Relaxed structures from a DFT study of W(CO)6 adsorbed on bare Mo(110)

They can include metastable forms and reference structures, such as a clean host or a free molecule. Learned potentials proposed many of the starting structures, and made any amorphous part.

A slab (C6Mo64O6W), relaxed in r2SCAN+rVV10 with the first 32 atoms held:
77
Lattice="10.8912 0 0 -3.6304 10.2683 0 0 0 28" pbc="T T F"
Mo 0.908 1.284 5
Mo 3.63 1.284 5
Mo 6.353 1.284 5
Mo 9.076 1.284 5
Mo 0 3.851 5
Mo 2.723 3.851 5
Mo 5.446 3.851 5
Mo 8.168 3.851 5
Mo -0.908 6.418 5
Mo 1.815 6.418 5
Mo 4.538 6.418 5
Mo 7.261 6.418 5
Mo -1.815 8.985 5
Mo 0.908 8.985 5
Mo 3.63 8.985 5
Mo 6.353 8.985 5
Mo 0 0 7.223
Mo 2.723 0 7.223
Mo 5.446 0 7.223
Mo 8.168 0 7.223
Mo -0.908 2.567 7.223
Mo 1.815 2.567 7.223
Mo 4.538 2.567 7.223
Mo 7.261 2.567 7.223
Mo -1.815 5.134 7.223
Mo 0.908 5.134 7.223
Mo 3.63 5.134 7.223
Mo 6.353 5.134 7.223
Mo -2.723 7.701 7.223
Mo 0 7.701 7.223
Mo 2.723 7.701 7.223
Mo 5.446 7.701 7.223
Mo 3.648 1.306 9.435
Mo -0.04 3.808 9.416
Mo 8.16 3.806 9.442
Mo -0.909 6.425 9.441
Mo 7.228 6.384 9.395
Mo 0.93 9.013 9.422
Mo 3.653 9.015 9.432
Mo 9.1 1.245 9.471
Mo 0.911 1.269 9.491
Mo 6.356 1.296 9.459
Mo 2.696 3.869 9.478
Mo 5.411 3.861 9.458
Mo 1.813 6.432 9.456
Mo 4.512 6.428 9.473
Mo -1.794 8.988 9.458
Mo 6.386 8.967 9.479
Mo 7.238 2.568 11.544
Mo 5.455 0.008 11.562
Mo 1.836 2.597 11.575
Mo 4.502 2.601 11.579
Mo 0.822 5.04 11.621
Mo 8.989 5.127 11.562
Mo 6.28 5.153 11.568
Mo 8.134 7.583 11.621
Mo 5.495 7.71 11.578
Mo 2.727 7.791 11.622
Mo 4.586 10.254 11.569
Mo 0.042 0.04 11.736
Mo -0.839 2.492 11.748
Mo 3.647 5.178 11.729
Mo 0.088 7.776 11.678
Mo -0.829 10.261 11.66
C 1.453 6.488 12.938
C -1.553 8.507 12.961
C -1.04 4.337 13.286
O 2.747 6.54 13.335
O -1.965 9.739 13.369
O -1.035 3.177 13.779
W -0.627 6.433 13.903
C 8.516 6.312 14.923
C -0.003 7.938 15.113
C 0.375 5.232 15.162
O 7.542 6.216 15.515
O 0.368 8.784 15.784
O 0.949 4.534 15.861

A slab (C6Mo64O6W), relaxed in r2SCAN+rVV10 with the first 32 atoms held:
77
Lattice="10.8912 0 0 -3.6304 10.2683 0 0 0 28" pbc="T T F"
Mo 0.908 1.284 5
Mo 3.63 1.284 5
Mo 6.353 1.284 5
Mo 9.076 1.284 5
Mo 0 3.851 5
Mo 2.723 3.851 5
Mo 5.446 3.851 5
Mo 8.168 3.851 5
Mo -0.908 6.418 5
Mo 1.815 6.418 5
Mo 4.538 6.418 5
Mo 7.261 6.418 5
Mo -1.815 8.985 5
Mo 0.908 8.985 5
Mo 3.63 8.985 5
Mo 6.353 8.985 5
Mo 0 0 7.223
Mo 2.723 0 7.223
Mo 5.446 0 7.223
Mo 8.168 0 7.223
Mo -0.908 2.567 7.223
Mo 1.815 2.567 7.223
Mo 4.538 2.567 7.223
Mo 7.261 2.567 7.223
Mo -1.815 5.134 7.223
Mo 0.908 5.134 7.223
Mo 3.63 5.134 7.223
Mo 6.353 5.134 7.223
Mo -2.723 7.701 7.223
Mo 0 7.701 7.223
Mo 2.723 7.701 7.223
Mo 5.446 7.701 7.223
Mo 6.393 1.326 9.416
Mo 9.085 1.328 9.443
Mo 2.706 3.828 9.435
Mo -0.93 6.387 9.432
Mo 1.793 6.389 9.422
Mo 3.631 8.977 9.44
Mo 6.386 9.018 9.395
Mo 0.942 1.273 9.458
Mo 3.657 1.265 9.478
Mo -0.003 3.838 9.459
Mo 5.442 3.864 9.491
Mo 8.144 3.889 9.472
Mo 4.517 6.414 9.458
Mo 7.228 6.435 9.479
Mo -1.789 8.975 9.473
Mo 0.909 8.971 9.456
Mo -0.885 2.566 11.544
Mo 8.255 0.007 11.561
Mo 5.532 0.094 11.621
Mo 1.851 2.533 11.579
Mo 4.517 2.536 11.575
Mo 0.899 5.126 11.563
Mo 9.029 5.148 11.569
Mo -0.004 7.612 11.623
Mo 8.119 7.692 11.578
Mo 5.479 7.819 11.62
Mo -3.557 10.249 11.568
Mo 7.192 2.642 11.749
Mo 3.552 5.142 11.66
Mo 6.312 5.094 11.737
Mo 2.635 7.627 11.678
Mo -0.924 10.224 11.729
C 1.27 8.916 12.939
C 4.275 6.896 12.961
C 7.398 0.797 13.286
O -0.024 8.862 13.335
O 4.689 5.664 13.368
O 7.393 1.956 13.78
W 3.352 8.967 13.903
C 5.102 9.081 14.921
C 2.727 7.464 15.114
C 2.359 10.171 15.166
O 6.078 9.17 15.513
O 2.354 6.62 15.786
O 5.424 0.602 15.87

A slab (C6Mo64O6W), relaxed in r2SCAN+rVV10 with the first 32 atoms held:
77
Lattice="10.8912 0 0 -3.6304 10.2683 0 0 0 28" pbc="T T F"
Mo 0.908 1.284 5
Mo 3.63 1.284 5
Mo 6.353 1.284 5
Mo 9.076 1.284 5
Mo 0 3.851 5
Mo 2.723 3.851 5
Mo 5.446 3.851 5
Mo 8.168 3.851 5
Mo -0.908 6.418 5
Mo 1.815 6.418 5
Mo 4.538 6.418 5
Mo 7.261 6.418 5
Mo -1.815 8.985 5
Mo 0.908 8.985 5
Mo 3.63 8.985 5
Mo 6.353 8.985 5
Mo 0 0 7.223
Mo 2.723 0 7.223
Mo 5.446 0 7.223
Mo 8.168 0 7.223
Mo -0.908 2.567 7.223
Mo 1.815 2.567 7.223
Mo 4.538 2.567 7.223
Mo 7.261 2.567 7.223
Mo -1.815 5.134 7.223
Mo 0.908 5.134 7.223
Mo 3.63 5.134 7.223
Mo 6.353 5.134 7.223
Mo -2.723 7.701 7.223
Mo 0 7.701 7.223
Mo 2.723 7.701 7.223
Mo 5.446 7.701 7.223
Mo 0.932 1.326 9.423
Mo 5.423 3.816 9.435
Mo 8.151 3.81 9.401
Mo 4.519 6.365 9.439
Mo -1.793 9.017 9.409
Mo 0.926 9.007 9.435
Mo 6.376 8.998 9.441
Mo 6.376 1.247 9.451
Mo 3.643 1.292 9.455
Mo 9.092 1.264 9.461
Mo -0.03 3.879 9.475
Mo 2.686 3.869 9.468
Mo -0.922 6.444 9.463
Mo 1.784 6.429 9.47
Mo 7.242 6.42 9.489
Mo 3.666 8.958 9.495
Mo 2.732 0.015 11.548
Mo 4.553 2.525 11.543
Mo 0.094 0.064 11.604
Mo 7.348 2.434 11.592
Mo -0.91 2.621 11.574
Mo 1.786 2.613 11.557
Mo 6.405 4.905 11.632
Mo 8.931 5.069 11.629
Mo 2.703 7.734 11.581
Mo 1.853 10.245 11.585
Mo 8.196 0.025 11.72
Mo 0.96 5.176 11.727
Mo 3.481 5.184 11.68
Mo 5.375 7.511 11.724
Mo -0.039 7.767 11.662
Mo -2.673 7.869 11.677
C 6.583 8.682 12.929
C -1.499 6.528 12.986
C 5.268 5.991 13.113
O 4.799 4.79 13.344
O -0.176 6.476 13.33
O 6.146 9.923 13.283
W 7.299 6.761 13.909
C 7.438 4.941 14.779
C -2.23 7.437 15.233
C 5.947 7.511 15.231
O 7.467 3.927 15.314
O -1.435 7.816 15.963
O 5.22 7.981 15.974

A slab (C6Mo64O6W), relaxed in r2SCAN+rVV10 with the first 32 atoms held:
77
Lattice="10.8912 0 0 -3.6304 10.2683 0 0 0 28" pbc="T T F"
Mo 0.908 1.284 5
Mo 3.63 1.284 5
Mo 6.353 1.284 5
Mo 9.076 1.284 5
Mo 0 3.851 5
Mo 2.723 3.851 5
Mo 5.446 3.851 5
Mo 8.168 3.851 5
Mo -0.908 6.418 5
Mo 1.815 6.418 5
Mo 4.538 6.418 5
Mo 7.261 6.418 5
Mo -1.815 8.985 5
Mo 0.908 8.985 5
Mo 3.63 8.985 5
Mo 6.353 8.985 5
Mo 0 0 7.223
Mo 2.723 0 7.223
Mo 5.446 0 7.223
Mo 8.168 0 7.223
Mo -0.908 2.567 7.223
Mo 1.815 2.567 7.223
Mo 4.538 2.567 7.223
Mo 7.261 2.567 7.223
Mo -1.815 5.134 7.223
Mo 0.908 5.134 7.223
Mo 3.63 5.134 7.223
Mo 6.353 5.134 7.223
Mo -2.723 7.701 7.223
Mo 0 7.701 7.223
Mo 2.723 7.701 7.223
Mo 5.446 7.701 7.223
Mo 0.908 1.278 9.449
Mo 3.626 1.254 9.435
Mo -0.028 3.823 9.429
Mo 2.708 3.816 9.416
Mo 1.811 6.387 9.433
Mo 7.29 6.459 9.399
Mo 3.673 9.023 9.428
Mo 6.377 9.024 9.429
Mo 6.348 1.294 9.508
Mo 9.068 1.326 9.458
Mo 5.42 3.851 9.463
Mo 8.128 3.874 9.483
Mo -0.893 6.409 9.471
Mo 4.539 6.432 9.48
Mo -1.776 8.983 9.46
Mo 0.941 8.967 9.493
Mo 1.813 2.542 11.546
Mo 0.012 0.02 11.553
Mo 9.931 2.572 11.566
Mo 0.904 5.066 11.609
Mo 9.016 5.128 11.576
Mo 6.357 5.289 11.63
Mo -2.639 7.7 11.583
Mo 2.773 7.68 11.629
Mo 5.61 7.796 11.629
Mo -0.853 10.229 11.588
Mo 1.774 10.233 11.621
Mo 8.17 0.054 11.669
Mo 7.236 2.545 11.705
Mo 4.484 2.561 11.671
Mo 3.52 5.021 11.678
Mo -0.06 7.64 11.719
C 5.196 4.307 12.963
C 2.122 6.301 12.993
C 4.227 8.446 13.039
O 3.259 9.395 13.189
O 5.62 3.087 13.382
O 0.84 6.249 13.39
W 4.239 6.347 13.879
C 6.055 6.58 14.759
C 3.85 4.832 15.164
C 3.218 7.462 15.215
O 7.049 6.713 15.314
O 3.603 3.976 15.879
O 2.618 8.076 15.967

A slab (C6Mo64O6W), relaxed in r2SCAN+rVV10 with the first 32 atoms held:
77
Lattice="10.8912 0 0 -3.6304 10.2683 0 0 0 28" pbc="T T F"
Mo 0.908 1.284 5
Mo 3.63 1.284 5
Mo 6.353 1.284 5
Mo 9.076 1.284 5
Mo 0 3.851 5
Mo 2.723 3.851 5
Mo 5.446 3.851 5
Mo 8.168 3.851 5
Mo -0.908 6.418 5
Mo 1.815 6.418 5
Mo 4.538 6.418 5
Mo 7.261 6.418 5
Mo -1.815 8.985 5
Mo 0.908 8.985 5
Mo 3.63 8.985 5
Mo 6.353 8.985 5
Mo 0 0 7.223
Mo 2.723 0 7.223
Mo 5.446 0 7.223
Mo 8.168 0 7.223
Mo -0.908 2.567 7.223
Mo 1.815 2.567 7.223
Mo 4.538 2.567 7.223
Mo 7.261 2.567 7.223
Mo -1.815 5.134 7.223
Mo 0.908 5.134 7.223
Mo 3.63 5.134 7.223
Mo 6.353 5.134 7.223
Mo -2.723 7.701 7.223
Mo 0 7.701 7.223
Mo 2.723 7.701 7.223
Mo 5.446 7.701 7.223
Mo 9.071 1.266 9.435
Mo -0.036 3.828 9.414
Mo 7.266 6.4 9.437
Mo 0.928 8.985 9.433
Mo 3.638 9.011 9.422
Mo 6.359 8.98 9.441
Mo 0.895 1.279 9.451
Mo 3.633 1.283 9.46
Mo 6.347 1.298 9.464
Mo 2.722 3.846 9.463
Mo 8.176 3.837 9.468
Mo 5.434 3.863 9.457
Mo -0.903 6.417 9.49
Mo 1.812 6.427 9.46
Mo 4.523 6.426 9.473
Mo -1.784 8.972 9.461
Mo 4.533 10.257 11.547
Mo -0.01 0.031 11.584
Mo 1.863 2.539 11.579
Mo 9.999 2.513 11.648
Mo 4.515 2.618 11.599
Mo 7.234 2.592 11.565
Mo 0.923 4.993 11.602
Mo 6.355 5.158 11.577
Mo 5.46 7.71 11.556
Mo 2.716 7.774 11.612
Mo 8.09 7.788 11.61
Mo 1.834 10.229 11.584
Mo -0.872 10.263 11.569
Mo 3.679 5.145 11.715
Mo 9.051 5.178 11.701
Mo 0.03 7.685 11.802
C 1.679 6.352 12.991
C -0.858 4.116 13.295
O 2.98 6.511 13.316
C -1.446 7.494 13.355
O -0.995 2.924 13.709
O -2.528 8.03 13.72
W -0.129 5.959 14.113
C 0.85 4.523 15.18
C 0.83 7.293 15.326
C -1.714 5.813 15.385
O 1.364 3.679 15.75
O 1.416 8.019 15.981
O 8.268 5.758 16.071

A slab (C6Mo64O6W), relaxed in rev-vdW-DF2 with the first 32 atoms held:
77
Lattice="10.9054 0 0 -3.6351 10.2817 0 0 0 28.0364" pbc="T T F"
Mo 0.909 1.286 5.007
Mo 3.635 1.286 5.007
Mo 6.361 1.286 5.007
Mo 9.088 1.286 5.007
Mo 0 3.856 5.007
Mo 2.727 3.856 5.007
Mo 5.453 3.856 5.007
Mo 8.179 3.856 5.007
Mo -0.909 6.426 5.007
Mo 1.817 6.426 5.007
Mo 4.544 6.426 5.007
Mo 7.27 6.426 5.007
Mo -1.817 8.997 5.007
Mo 0.909 8.997 5.007
Mo 3.635 8.997 5.007
Mo 6.361 8.997 5.007
Mo 0 0 7.232
Mo 2.727 0 7.232
Mo 5.453 0 7.232
Mo 8.179 0 7.232
Mo -0.909 2.57 7.232
Mo 1.817 2.57 7.232
Mo 4.544 2.57 7.232
Mo 7.27 2.57 7.232
Mo -1.817 5.141 7.232
Mo 0.909 5.141 7.232
Mo 3.635 5.141 7.232
Mo 6.361 5.141 7.232
Mo -2.727 7.711 7.232
Mo 0 7.711 7.232
Mo 2.727 7.711 7.232
Mo 5.453 7.711 7.232
Mo 6.403 1.33 9.43
Mo 2.708 3.834 9.443
Mo -0.932 6.394 9.439
Mo 1.794 6.398 9.43
Mo 6.395 9.03 9.404
Mo 0.945 1.274 9.469
Mo 3.663 1.263 9.493
Mo 9.098 1.329 9.45
Mo -0.003 3.843 9.469
Mo 5.448 3.87 9.503
Mo 8.152 3.894 9.483
Mo 4.521 6.423 9.469
Mo 7.235 6.443 9.491
Mo -1.789 8.985 9.486
Mo 0.911 8.982 9.469
Mo 3.634 8.991 9.458
Mo 8.279 0.006 11.574
Mo 5.551 0.11 11.648
Mo 1.854 2.535 11.593
Mo 4.52 2.544 11.592
Mo -0.887 2.569 11.555
Mo 0.895 5.127 11.578
Mo 9.04 5.153 11.584
Mo -0.016 7.609 11.636
Mo 8.128 7.698 11.592
Mo 5.489 7.827 11.63
Mo -3.563 10.264 11.584
Mo 3.555 5.143 11.669
Mo 2.631 7.636 11.687
Mo -0.925 10.236 11.741
Mo 7.197 2.653 11.766
Mo 6.317 5.104 11.752
C 1.276 8.918 12.948
C 4.265 6.917 12.978
C 7.381 0.79 13.293
O -0.031 8.876 13.34
O 4.69 5.677 13.383
O 7.41 1.962 13.788
W 3.347 8.979 13.924
C 5.101 9.092 14.95
C 2.71 7.472 15.137
C 2.35 10.176 15.203
O 6.079 9.18 15.555
O 2.323 6.63 15.817
O 5.415 0.586 15.924

A slab (C6Mo64O6W), relaxed in vdW-DF2 with the first 32 atoms held:
77
Lattice="11.1831 0 0 -3.7277 10.5435 0 0 0 28.7504" pbc="T T F"
Mo 0.932 1.318 5.134
Mo 3.727 1.318 5.134
Mo 6.523 1.318 5.134
Mo 9.319 1.318 5.134
Mo 0 3.954 5.134
Mo 2.796 3.954 5.134
Mo 5.592 3.954 5.134
Mo 8.387 3.954 5.134
Mo -0.932 6.59 5.134
Mo 1.864 6.59 5.134
Mo 4.66 6.59 5.134
Mo 7.456 6.59 5.134
Mo -1.864 9.226 5.134
Mo 0.932 9.226 5.134
Mo 3.727 9.226 5.134
Mo 6.523 9.226 5.134
Mo 0 0 7.417
Mo 2.796 0 7.417
Mo 5.592 0 7.417
Mo 8.387 0 7.417
Mo -0.932 2.636 7.417
Mo 1.864 2.636 7.417
Mo 4.66 2.636 7.417
Mo 7.456 2.636 7.417
Mo -1.864 5.272 7.417
Mo 0.932 5.272 7.417
Mo 3.727 5.272 7.417
Mo 6.523 5.272 7.417
Mo -2.796 7.907 7.417
Mo 0 7.907 7.417
Mo 2.796 7.907 7.417
Mo 5.592 7.907 7.417
Mo 6.558 9.266 9.641
Mo 0.971 1.307 9.711
Mo 3.755 1.298 9.732
Mo 6.569 1.366 9.668
Mo 9.325 1.361 9.703
Mo -0.003 3.939 9.714
Mo 2.776 3.933 9.689
Mo 5.59 3.967 9.747
Mo 8.358 3.995 9.731
Mo -0.951 6.559 9.686
Mo 1.841 6.562 9.674
Mo 4.635 6.588 9.714
Mo 7.418 6.612 9.736
Mo -1.834 9.214 9.732
Mo 0.937 9.209 9.714
Mo 3.728 9.215 9.696
Mo -0.903 2.642 11.845
Mo 5.667 0.098 11.924
Mo 1.903 2.592 11.892
Mo 4.641 2.592 11.886
Mo 0.924 5.268 11.877
Mo 9.271 5.289 11.882
Mo 0.009 7.796 11.941
Mo 8.328 7.894 11.884
Mo 5.631 8.034 11.936
Mo -3.652 10.524 11.881
Mo 4.737 10.533 11.88
Mo 3.624 5.276 11.966
Mo 2.716 7.84 12.011
Mo -0.983 10.516 12.04
Mo 7.37 2.737 12.071
Mo 6.509 5.197 12.057
C 4.401 7.091 13.299
C 1.326 9.178 13.284
C 7.699 0.767 13.717
O 4.787 5.845 13.719
O 0.014 9.108 13.674
O 7.688 1.941 14.163
W 3.428 9.202 14.351
C 5.192 9.233 15.435
C 2.723 7.671 15.563
C 2.407 10.438 15.632
O 6.17 9.269 16.049
O 2.309 6.827 16.228
O 5.554 0.596 16.339
